Relaxed surfaces of SrNiBN (P4/nmm)

Miller indices refer to the conventional cell with roughly a = 3.7 Å, c = 8.0 Å. A slab's termination, or an adsorbate's site, needn't be the most stable one. Unless it was free, the lattice is the bulk crystal's, which may come from another functional.

A (001) slab (4 B, 4 N, 4 Ni and 4 Sr atoms), relaxed in r2SCAN+rVV10:
16
Lattice="3.6864 0 0 0 3.6864 0 0 0 28.1404" pbc="T T F"
Sr 0.922 0.922 7.658
N 2.765 2.765 7.82
B 2.765 2.765 9.206
Ni 2.765 0.922 10.244
Ni 0.922 2.765 10.244
B 0.922 0.922 11.311
N 0.922 0.922 12.699
Sr 2.765 2.765 12.782
Sr 0.922 0.922 15.358
N 2.765 2.765 15.441
B 2.765 2.765 16.829
Ni 2.765 0.922 17.896
Ni 0.922 2.765 17.896
B 0.922 0.922 18.935
N 0.922 0.922 20.32
Sr 2.765 2.765 20.483

A (001) slab with B2Ni2Sr2 beyond the crystal's formula (8 B, 6 N, 8 Ni and 8 Sr atoms), relaxed in r2SCAN+rVV10:
30
Lattice="3.6864 0 0 0 7.3727 0 0 0 28.1404" pbc="T T F"
Sr 0.922 2.826 7.658
Sr 0.922 6.39 7.658
N 2.765 4.608 7.813
B 2.765 4.608 9.217
B 2.765 0.921 9.422
Ni 0.922 0.921 10.149
Ni 2.765 2.747 10.207
Ni 0.922 4.609 10.248
Ni 2.765 6.47 10.208
B 0.922 2.744 11.308
B 0.922 6.473 11.314
N 0.922 2.77 12.695
N 0.922 6.448 12.701
Sr 2.765 0.921 12.795
Sr 2.765 4.611 12.779
Sr 0.922 2.766 15.345
N 2.765 0.916 15.445
N 2.765 4.611 15.439
Sr 0.922 6.448 15.361
B 2.765 0.943 16.832
B 2.765 4.586 16.827
Ni 0.922 0.94 17.933
Ni 0.922 4.589 17.932
Ni 2.765 6.45 17.892
Ni 2.765 2.765 17.991
B 0.922 2.765 18.719
B 0.922 6.451 18.923
N 0.922 6.451 20.328
Sr 2.765 0.86 20.482
Sr 2.765 4.669 20.483

A (001) slab with B2Ni2Sr2 beyond the crystal's formula (4 B, 2 N, 4 Ni and 4 Sr atoms), relaxed in r2SCAN+rVV10:
14
Lattice="3.6864 0 0 0 3.6864 0 0 0 28.1404" pbc="T T F"
Sr 0.922 0.922 7.725
B 2.765 2.765 9.365
Ni 2.765 0.922 10.171
Ni 0.922 2.765 10.171
B 0.922 0.922 11.31
N 0.922 0.922 12.694
Sr 2.765 2.765 12.785
Sr 0.922 0.922 15.356
N 2.765 2.765 15.446
B 2.765 2.765 16.83
Ni 2.765 0.922 17.969
Ni 0.922 2.765 17.969
B 0.922 0.922 18.776
Sr 2.765 2.765 20.415

A (001) slab with N2Sr4 beyond the crystal's formula (4 B, 6 N, 4 Ni and 8 Sr atoms), relaxed in r2SCAN+rVV10:
22
Lattice="3.6864 0 0 0 7.3727 0 0 0 25.8002" pbc="T T F"
Sr 2.765 1.143 7.668
Sr 2.765 4.388 7.673
N 0.922 2.764 7.86
Sr 0.922 2.763 10.36
N 2.765 4.636 10.446
Sr 0.922 6.453 10.416
N 2.765 0.894 10.454
B 2.765 0.917 11.841
B 2.765 4.613 11.833
Ni 0.922 0.919 12.906
Ni 2.765 2.768 12.894
Ni 0.922 4.611 12.892
Ni 2.765 6.448 12.908
B 0.922 2.77 13.96
B 0.922 6.446 13.968
N 0.922 2.793 15.346
Sr 2.765 0.923 15.441
Sr 2.765 4.606 15.384
N 0.922 6.423 15.354
N 2.765 0.922 17.94
Sr 0.922 2.543 18.133
Sr 0.922 6.671 18.128
